Relaxed surfaces of GeSe2BiI (C2/m)

Miller indices refer to the conventional cell with roughly a = 13.6 Å, b = 4.2 Å, c = 10.3 Å, beta = 91.0°. A slab's termination, or an adsorbate's site, needn't be the most stable one. Unless it was free, the lattice is the bulk crystal's, which may come from another functional.

A (201) slab (12 Bi, 12 Ge, 12 I and 24 Se atoms), relaxed in r2SCAN+D4:
60
Lattice="8.2755 0 0 -2.0689 12.3962 0 0 0 31.521" pbc="T T F"
Ge -0.008 0.334 7.512
I -0.017 6.46 7.665
I 4.146 6.609 7.679
Se 1.966 1.632 8.562
Se 6.296 1.642 8.573
Se 2.061 10.861 9.315
Se 6.202 10.922 9.273
Ge 6.242 7.371 9.379
Bi -0.022 3.636 9.655
Bi 4.107 3.847 9.675
Ge 2.072 7.749 10.04
Bi 0.104 12.209 10.63
Bi 4.028 12.2 10.63
Se 6.173 5.254 10.85
Se 2.07 5.228 10.938
Se 4.128 1.985 11.731
I 4.126 8.318 11.83
Se 0.005 2.019 11.902
I 0.015 8.248 11.871
Ge 6.278 3.272 13.105
Ge 2.001 3.41 13.083
I 2.059 11.241 13.697
I 6.215 11.167 13.66
Se 0.016 5.059 14.219
Se 4.119 5.111 14.207
Bi 2.105 7.162 15.001
Bi 6.164 7.207 14.985
Se 6.228 1.99 15.34
Se 2.06 1.989 15.362
Ge 4.156 11.594 15.707
Ge -0.018 11.598 15.814
Se -0.021 8.806 16.181
Se 4.146 8.807 16.159
Bi 0.042 3.589 16.536
Bi 4.102 3.634 16.52
Se 2.088 5.685 17.314
Se 6.19 5.737 17.302
I 2.079 11.951 17.824
I 6.199 12.025 17.861
Ge 4.206 7.386 18.438
Ge -0.071 7.524 18.416
Se 6.202 8.777 19.619
I 2.081 2.478 19.691
I 6.192 2.548 19.65
Se 2.078 8.811 19.79
Se 4.137 5.567 20.583
Se 0.034 5.542 20.671
Bi 0.11 10.992 20.891
Bi 4.034 10.983 20.891
Ge 4.135 3.047 21.481
Bi 2.099 6.949 21.846
Bi 6.228 7.16 21.866
Ge -0.036 3.425 22.142
Se 2.077 12.331 22.206
Se 6.211 12.27 22.248
Se -0.09 9.154 22.948
Se 4.241 9.164 22.959
I 2.061 4.187 23.842
I 6.223 4.336 23.856
Ge 6.215 10.462 24.009

A (201) slab (6 Bi, 6 Ge, 6 I and 12 Se atoms), relaxed in r2SCAN+D4 with the first 13 atoms held:
30
Lattice="4.1378 0 0 -2.0689 12.3962 0 0 0 30.755" pbc="T T F"
Se 0 2.077 11.667
I 0 8.292 12.151
Ge 2.069 3.599 12.917
I 2.069 11.302 13.683
Se 0 5.12 14.167
Bi 2.069 7.297 15.139
Se 2.069 1.978 15.188
Ge 0 11.596 15.761
Se 0 8.818 16.333
Bi 0 3.499 16.382
Se 2.069 5.676 17.354
I 2.069 11.89 17.838
Ge 0 7.197 18.604
Ge 0 0.025 7.661
I 0 7.245 7.947
Se 2.069 1.418 8.593
Bi 0 3.875 9.567
Se 2.068 10.927 9.634
Ge 2.067 7.898 9.982
Se 2.069 5.319 10.733
Bi -0.001 12.35 11.078
I 2.069 2.491 19.22
Se 2.069 8.72 19.595
Se -0.001 5.643 20.636
Bi 0 11.077 21.007
Ge -0.001 2.787 21.44
Bi 2.069 7.284 21.893
Se 0 0.103 22.213
Se 0 9.176 22.887
I 2.069 3.351 23.39

A (001) slab (4 Bi, 4 Ge, 4 I and 8 Se atoms), relaxed in r2SCAN+D4 with the first 10 atoms held:
20
Lattice="4.1378 0 0 -2.0689 6.73 0 0 0 33.6181" pbc="T T F"
Se 2.069 1.87 12.712
Ge 0 0 13.33
Se 0 4.86 13.947
Bi 2.069 2.875 15.267
Se 0 1.053 15.913
I 0 4.868 17.705
Ge 0 0.051 18.567
I 2.069 1.964 19.429
Se 2.069 5.779 21.221
Bi 0 3.957 21.868
I 0 4.787 7.297
Ge 2.069 6.524 8.276
I 2.069 1.877 9.128
Se 2.069 5.634 10.732
Bi 0 3.755 11.356
Se 2.069 1.91 23.09
Ge 0 0.029 23.862
Se 0 4.965 24.445
Bi 2.069 2.784 25.631
Se 0 1.065 26.409

A (100) slab (8 Bi, 8 Ge, 8 I and 16 Se atoms), relaxed in r2SCAN+D4:
40
Lattice="8.2755 0 0 0 10.4756 0 0 0 27.9193" pbc="T T F"
Ge 0 5.465 7.487
Ge 4.138 10.414 7.622
Se 0 7.907 8.311
Se 4.138 7.983 8.298
I 2.055 4.399 8.858
I 6.22 4.399 8.858
Se 2.141 0.529 9.172
Se 6.135 0.529 9.172
Bi 2.048 8.462 10.173
Bi 6.227 8.462 10.173
Bi 4.138 1.779 11.066
Bi 0 1.997 11.206
I 0 5.936 12.015
I 4.138 5.966 11.972
Se 0 9.841 12.054
Se 4.138 9.758 12.187
Se 2.074 2.523 12.968
Se 6.201 2.523 12.968
Ge 2.074 5.173 13.96
Ge 6.202 5.173 13.96
Ge 2.086 10.41 13.96
Ge 6.19 10.41 13.96
Se 2.074 7.822 14.951
Se 6.201 7.822 14.951
Se 4.138 0.587 15.732
Se 0 0.504 15.865
I 0 4.409 15.905
I 4.138 4.38 15.948
Bi 0 8.348 16.713
Bi 4.138 8.566 16.853
Bi 2.048 1.883 17.746
Bi 6.227 1.883 17.746
Se 2.141 9.816 18.747
Se 6.135 9.816 18.747
I 2.055 5.946 19.062
I 6.22 5.946 19.062
Se 0 2.438 19.608
Se 4.138 2.362 19.621
Ge 4.138 10.407 20.297
Ge 0 4.88 20.433

A (10-1) slab (6 Bi, 6 Ge, 6 I and 12 Se atoms), relaxed in r2SCAN+D4 with the first 10 atoms held:
30
Lattice="4.1378 0 0 0 17.1359 0 0 0 25.9517" pbc="T T F"
Se 2.069 7.587 11.344
Se 0 4.072 11.575
I 0 17.093 12.489
Bi 2.069 9.943 12.752
Ge 0 6.484 12.976
Ge 2.069 15.052 12.976
Bi 2.069 3.024 13.2
I 0 13.011 13.463
Se 0 8.896 14.377
Se 2.069 5.381 14.608
Se 0 12.805 7.236
Se 2.069 9.363 7.426
I 2.069 5.32 8.262
Ge 2.069 11.663 8.588
Bi 0 14.972 8.836
I 2.069 1.16 9.099
Ge 0 3.332 9.057
Bi 0 8.422 9.137
Se 2.069 14.078 10.396
Se 0 10.702 10.626
Se 0 2.265 15.326
Se 2.069 16.025 15.556
Bi 0 4.545 16.815
Ge 0 9.636 16.895
I 2.069 11.808 16.852
Bi 0 15.131 17.116
Ge 2.069 1.304 17.364
I 2.069 7.647 17.69
Se 2.069 3.605 18.526
Se 0 0.163 18.715
